Relaxed structures from a DFT study of As on C's site in SiC (P63mc); 4H polytype, hexagonal (h) C site

They can include metastable forms, forms that only their symmetry keeps from distorting, and reference structures, such as a clean host or a free molecule. Many lattices were held, and may come from another functional.

A supercell with the defect (1 As, 35 C and 36 Si atoms, charge +1), relaxed in r2SCAN:
72
Lattice="9.228 0 0 4.614 7.9917 0 0 0 10.0714" pbc="T T T"
Si 4.611 2.662 0.008
Si 6.148 5.326 0.008
Si 9.225 5.327 0.001
Si 12.301 5.325 0.008
Si 7.688 7.989 0.001
Si 10.762 7.989 0.001
C 1.568 2.681 1.823
C 7.66 2.68 1.823
C 4.614 7.956 1.823
C 3.075 0 1.893
C 6.153 0 1.893
C 4.614 2.665 1.888
C 3.078 5.326 1.888
C 6.15 5.326 1.888
C 9.228 5.326 1.893
Si 9.23 1.778 2.2
Si 3.083 1.781 2.505
Si 6.15 1.781 2.506
Si 4.616 4.442 2.516
Si 7.688 4.444 2.505
Si 10.773 4.444 2.506
Si 6.154 7.1 2.506
Si 9.23 7.105 2.52
Si 12.307 7.1 2.505
C 3.121 1.781 4.407
C 6.119 1.781 4.408
As 9.234 1.782 4.398
C 4.62 4.446 4.414
C 7.677 4.479 4.407
C 10.791 4.479 4.408
C 6.178 7.076 4.408
C 9.234 7.109 4.411
C 12.29 7.076 4.407
Si 3.084 0 5.041
Si 6.149 0 5.041
Si 4.617 2.667 5.037
Si 3.079 5.331 5.037
Si 6.155 5.331 5.037
Si 9.231 5.338 5.041
Si 1.773 2.801 5.143
Si 7.461 2.801 5.143
Si 4.617 7.727 5.143
C 4.614 2.665 6.925
C 3.078 5.327 6.925
C 6.152 5.327 6.925
C 9.229 5.331 6.921
C 7.693 7.99 6.921
C 10.764 7.99 6.921
C 1.568 2.681 6.977
C 7.661 2.681 6.977
C 4.614 7.957 6.977
Si 1.549 0.878 7.558
Si 4.612 0.886 7.559
Si 7.674 0.878 7.558
Si 3.1 3.564 7.588
Si 6.124 3.564 7.588
Si 9.226 3.565 7.558
Si 4.612 6.184 7.588
Si 7.687 6.213 7.559
Si 10.764 6.213 7.559
C 1.535 0.881 9.439
C 7.68 0.881 9.439
C 9.222 3.55 9.439
C 4.608 0.884 9.451
C 3.09 3.558 9.451
C 6.125 3.558 9.451
C 4.608 6.187 9.451
C 7.682 6.21 9.451
C 10.761 6.21 9.451
Si 1.557 2.675 10.023
Si 7.664 2.674 10.023
Si 4.611 7.964 10.023

A supercell with the defect (1 As, 127 C and 128 Si atoms, charge +1), relaxed in r2SCAN:
256
Lattice="12.304 0 0 6.152 10.6556 0 0 0 20.1428" pbc="T T T"
C 1.569 2.682 1.82
C 10.734 2.683 1.819
C 6.152 10.618 1.819
C 3.074 0.001 1.89
C 6.152 0.001 1.887
C 9.23 0.001 1.89
C 4.617 2.668 1.878
C 7.686 2.668 1.878
C 3.081 5.328 1.878
C 6.152 5.328 1.881
C 9.223 5.328 1.878
C 12.304 5.326 1.89
C 4.616 7.986 1.878
C 7.688 7.986 1.878
C 10.765 7.991 1.887
C 13.843 7.991 1.887
Si 12.304 1.776 2.2
Si 3.087 1.781 2.502
Si 6.153 1.778 2.51
Si 9.218 1.782 2.502
Si 4.618 4.442 2.512
Si 7.687 4.442 2.512
Si 10.758 4.447 2.502
Si 13.852 4.447 2.502
Si 6.153 7.1 2.512
Si 9.228 7.104 2.51
Si 12.305 7.106 2.517
Si 15.382 7.104 2.51
Si 7.692 9.757 2.502
Si 10.769 9.767 2.517
Si 13.841 9.768 2.517
Si 16.918 9.757 2.502
C 3.136 1.781 4.41
C 6.154 1.774 4.407
C 9.171 1.783 4.41
As 12.304 1.776 4.405
C 4.621 4.444 4.412
C 7.687 4.444 4.412
C 10.736 4.491 4.409
C 13.875 4.49 4.41
C 6.154 7.099 4.412
C 9.234 7.107 4.407
C 12.306 7.107 4.412
C 15.379 7.107 4.408
C 7.719 9.717 4.409
C 16.895 9.716 4.41
C 10.77 9.769 4.412
C 13.843 9.769 4.412
Si 6.153 -0.001 5.038
Si 4.653 2.669 5.041
Si 7.652 2.669 5.041
Si 6.153 5.328 5.042
Si 12.305 5.339 5.043
Si 3.1 5.36 5.041
Si 9.205 5.36 5.041
Si 4.6 7.956 5.041
Si 7.706 7.956 5.041
Si 10.769 7.994 5.038
Si 13.842 7.994 5.038
Si 9.238 10.651 5.043
Si 15.373 10.652 5.043
Si 1.783 2.806 5.145
Si 10.522 2.808 5.145
Si 6.154 10.372 5.145
C 3.078 -0.001 6.926
C 6.152 0.001 6.924
C 9.227 -0.001 6.926
C 4.619 2.667 6.931
C 7.685 2.667 6.931
C 3.081 5.331 6.931
C 6.152 5.328 6.931
C 9.222 5.331 6.931
C 12.304 5.33 6.926
C 4.614 7.985 6.931
C 7.69 7.985 6.931
C 10.766 7.992 6.924
C 13.843 7.992 6.924
C 1.57 2.682 6.982
C 10.734 2.683 6.982
C 6.153 10.618 6.982
Si 1.549 0.88 7.573
Si 4.617 0.888 7.562
Si 7.686 0.888 7.562
Si 10.754 0.881 7.573
Si 3.103 3.567 7.604
Si 6.151 3.554 7.57
Si 9.199 3.568 7.604
Si 12.303 3.565 7.573
Si 4.615 6.214 7.57
Si 7.687 6.214 7.57
Si 10.762 6.218 7.562
Si 13.844 6.218 7.562
Si 6.151 8.846 7.604
Si 9.228 8.875 7.562
Si 12.303 8.879 7.558
Si 15.378 8.875 7.562
C 12.302 8.878 9.449
C 1.537 0.886 9.457
C 4.612 0.887 9.452
C 7.688 0.887 9.452
C 10.764 0.886 9.457
C 3.084 3.556 9.477
C 6.15 3.551 9.458
C 9.216 3.556 9.477
C 12.302 3.551 9.457
C 4.613 6.214 9.458
C 7.687 6.214 9.458
C 10.763 6.213 9.452
C 13.841 6.213 9.452
C 6.15 8.866 9.477
C 9.225 8.877 9.452
C 15.379 8.877 9.452
Si 1.539 2.664 10.083
Si 4.618 2.662 10.089
Si 7.683 2.662 10.089
Si 10.763 2.664 10.083
Si 6.151 5.327 10.084
Si 9.225 5.332 10.089
Si 12.303 5.329 10.08
Si 15.381 5.332 10.089
Si 7.693 7.987 10.089
Si 10.766 7.991 10.077
Si 13.84 7.991 10.077
Si 16.913 7.987 10.089
Si 6.151 10.652 10.083
Si 9.229 10.653 10.08
Si 12.303 10.654 10.077
Si 15.377 10.653 10.08
C 0 0 11.964
C 3.076 -0.001 11.962
C 6.152 -0.001 11.96
C 9.227 -0.001 11.962
C 1.538 2.664 11.964
C 4.616 2.662 11.968
C 7.688 2.662 11.968
C 10.766 2.664 11.964
C 6.152 5.328 11.965
C 9.228 5.33 11.968
C 12.304 5.328 11.962
C 15.379 5.33 11.968
C 7.692 7.99 11.968
C 10.766 7.992 11.96
C 13.841 7.992 11.96
C 16.915 7.99 11.968
Si 3.077 1.776 12.593
Si 6.153 1.774 12.596
Si 9.228 1.776 12.593
Si 12.305 1.777 12.593
Si 4.615 4.44 12.595
Si 7.69 4.441 12.595
Si 10.767 4.441 12.593
Si 13.842 4.441 12.593
Si 6.153 7.104 12.595
Si 9.231 7.106 12.596
Si 12.305 7.106 12.592
Si 15.378 7.106 12.596
Si 7.692 9.768 12.593
Si 10.768 9.768 12.592
Si 13.842 9.768 12.592
Si 16.918 9.768 12.593
C 3.078 1.777 14.483
C 6.154 1.775 14.484
C 9.23 1.777 14.483
C 12.306 1.778 14.482
C 4.616 4.441 14.485
C 7.692 4.441 14.485
C 10.768 4.442 14.483
C 13.843 4.442 14.483
C 6.154 7.106 14.485
C 9.232 7.107 14.484
C 12.306 7.107 14.483
C 15.38 7.107 14.484
C 7.693 9.769 14.483
C 10.769 9.769 14.483
C 13.843 9.769 14.483
C 16.919 9.769 14.483
Si 0.001 0 15.101
Si 3.079 0 15.103
Si 6.153 0 15.107
Si 9.227 0 15.103
Si 1.54 2.665 15.101
Si 4.616 2.663 15.103
Si 7.69 2.663 15.103
Si 10.767 2.665 15.101
Si 6.153 5.329 15.105
Si 9.23 5.331 15.103
Si 12.305 5.331 15.103
Si 15.38 5.331 15.103
Si 7.693 7.992 15.103
Si 10.768 7.993 15.107
Si 13.842 7.993 15.107
Si 16.917 7.992 15.103
C 6.152 -0.001 16.994
C 1.54 2.665 16.987
C 4.617 2.662 16.987
C 7.688 2.662 16.987
C 10.764 2.665 16.987
C 6.152 5.328 16.991
C 9.229 5.331 16.987
C 12.304 5.331 16.989
C 15.38 5.331 16.987
C 7.693 7.99 16.987
C 10.767 7.992 16.994
C 13.841 7.992 16.994
C 16.915 7.99 16.987
C 6.152 10.653 16.987
C 9.231 10.654 16.989
C 15.378 10.654 16.989
Si 1.54 0.886 17.607
Si 4.614 0.887 17.619
Si 7.689 0.887 17.619
Si 10.762 0.886 17.607
Si 3.082 3.555 17.604
Si 6.151 3.551 17.616
Si 9.22 3.555 17.604
Si 12.303 3.555 17.606
Si 4.613 6.215 17.616
Si 7.689 6.215 17.616
Si 10.765 6.216 17.619
Si 13.841 6.216 17.619
Si 6.151 8.871 17.604
Si 9.228 8.879 17.619
Si 12.303 8.879 17.623
Si 15.379 8.879 17.619
C 1.539 0.885 19.5
C 4.612 0.887 19.517
C 7.688 0.887 19.517
C 10.762 0.885 19.5
C 3.089 3.559 19.491
C 6.15 3.551 19.511
C 9.21 3.559 19.491
C 12.302 3.553 19.5
C 4.613 6.213 19.511
C 7.687 6.213 19.511
C 10.764 6.214 19.517
C 13.84 6.214 19.517
C 6.15 8.86 19.491
C 9.226 8.878 19.517
C 12.302 8.878 19.519
C 15.378 8.878 19.517
Si 3.075 -0.001 20.134
Si 9.227 -0.001 20.134
Si 1.56 2.676 20.082
Si 4.617 2.665 20.129
Si 7.685 2.665 20.129
Si 10.742 2.677 20.081
Si 3.079 5.329 20.129
Si 6.151 5.327 20.132
Si 9.223 5.329 20.129
Si 12.303 5.327 20.134
Si 4.613 7.986 20.129
Si 7.689 7.986 20.129
Si 10.765 7.991 20.138
Si 13.841 7.991 20.138
Si 6.151 10.628 20.081
Si 12.303 10.654 20.138

A supercell with the defect (1 As, 35 C and 36 Si atoms, charge +1), relaxed in HSE06 with r2SCAN's correction to the forces for the k-mesh:
72
Lattice="9.2062 0 0 4.6031 7.9728 0 0 0 10.0483" pbc="T T T"
Si 4.6 2.655 0.008
Si 6.134 5.313 0.008
Si 9.203 5.314 0.001
Si 12.271 5.313 0.008
Si 7.67 7.97 0.001
Si 10.736 7.97 0.001
C 1.565 2.675 1.818
C 7.641 2.675 1.818
C 4.603 7.936 1.818
C 3.067 0 1.889
C 6.139 0 1.889
C 4.603 2.659 1.885
C 3.07 5.313 1.885
C 6.136 5.314 1.885
C 9.206 5.313 1.889
Si 9.209 1.773 2.191
Si 3.075 1.776 2.5
Si 6.136 1.776 2.5
Si 4.606 4.431 2.51
Si 7.67 4.433 2.5
Si 10.747 4.433 2.5
Si 6.139 7.084 2.5
Si 9.209 7.089 2.515
Si 12.278 7.084 2.5
C 3.113 1.776 4.396
C 6.105 1.776 4.397
As 9.213 1.778 4.387
C 4.609 4.435 4.403
C 7.66 4.469 4.396
C 10.765 4.469 4.397
C 6.164 7.06 4.397
C 9.212 7.093 4.401
C 12.261 7.06 4.396
Si 3.077 0 5.029
Si 6.135 0 5.029
Si 4.606 2.66 5.024
Si 3.071 5.319 5.024
Si 6.141 5.318 5.024
Si 9.209 5.325 5.029
Si 1.771 2.795 5.133
Si 7.442 2.795 5.133
Si 4.606 7.707 5.133
C 4.604 2.658 6.908
C 3.07 5.315 6.908
C 6.137 5.315 6.908
C 9.207 5.318 6.905
C 7.675 7.971 6.905
C 10.738 7.971 6.905
C 1.565 2.675 6.963
C 7.643 2.675 6.963
C 4.604 7.939 6.963
Si 1.546 0.876 7.541
Si 4.601 0.884 7.542
Si 7.656 0.876 7.541
Si 9.204 3.557 7.541
Si 7.669 6.198 7.542
Si 10.739 6.199 7.542
Si 3.093 3.556 7.571
Si 6.109 3.556 7.571
Si 4.601 6.168 7.571
C 1.531 0.879 9.418
C 4.597 0.882 9.43
C 7.662 0.879 9.418
C 9.2 3.542 9.418
C 3.083 3.55 9.429
C 6.11 3.55 9.429
C 4.597 6.172 9.429
C 7.664 6.195 9.43
C 10.736 6.195 9.43
Si 1.554 2.669 9.998
Si 7.646 2.668 9.998
Si 4.6 7.944 9.998

A supercell with the defect (1 As, 35 C and 36 Si atoms, charge +1), relaxed in PBEsol with r2SCAN's correction to the forces for the k-mesh:
72
Lattice="9.2371 0 0 4.6185 7.9995 0 0 0 10.0796" pbc="T T T"
Si 4.615 2.664 0.009
Si 6.155 5.331 0.009
Si 9.233 5.332 0.001
Si 12.312 5.331 0.009
Si 7.695 7.996 0.001
Si 10.772 7.997 0.001
C 1.572 2.685 1.824
C 7.665 2.685 1.824
C 4.619 7.961 1.823
C 3.078 0 1.895
C 6.159 0 1.895
C 4.618 2.668 1.891
C 3.08 5.331 1.891
C 6.156 5.331 1.891
C 9.237 5.331 1.895
Si 9.239 1.779 2.191
Si 3.085 1.782 2.508
Si 6.157 1.782 2.508
Si 4.621 4.446 2.518
Si 7.696 4.447 2.508
Si 10.783 4.447 2.508
Si 6.16 7.108 2.508
Si 9.24 7.112 2.522
Si 12.319 7.108 2.508
C 3.124 1.781 4.409
C 6.125 1.782 4.41
As 9.244 1.784 4.399
C 4.625 4.45 4.416
C 7.687 4.485 4.409
C 10.8 4.486 4.41
C 6.186 7.084 4.409
C 9.244 7.117 4.414
C 12.301 7.085 4.409
Si 3.087 0.001 5.044
Si 6.156 0.001 5.044
Si 4.621 2.67 5.04
Si 3.082 5.337 5.04
Si 6.161 5.337 5.04
Si 9.24 5.343 5.044
Si 1.78 2.807 5.15
Si 7.464 2.808 5.151
Si 4.622 7.729 5.151
C 4.619 2.667 6.929
C 3.08 5.333 6.929
C 6.158 5.332 6.929
C 9.238 5.336 6.927
C 7.701 7.997 6.927
C 10.774 7.998 6.927
C 1.569 2.683 6.987
C 7.669 2.683 6.987
C 4.619 7.966 6.987
Si 1.551 0.879 7.564
Si 4.616 0.887 7.565
Si 7.682 0.879 7.564
Si 3.104 3.569 7.594
Si 6.129 3.568 7.594
Si 9.235 3.568 7.564
Si 4.617 6.188 7.594
Si 7.695 6.219 7.565
Si 10.775 6.219 7.565
C 1.536 0.882 9.448
C 7.688 0.881 9.448
C 9.23 3.554 9.448
C 4.612 0.885 9.459
C 3.094 3.563 9.459
C 6.129 3.563 9.459
C 4.612 6.191 9.459
C 7.689 6.216 9.459
C 10.771 6.216 9.459
Si 1.559 2.678 10.029
Si 7.671 2.677 10.028
Si 4.615 7.97 10.028
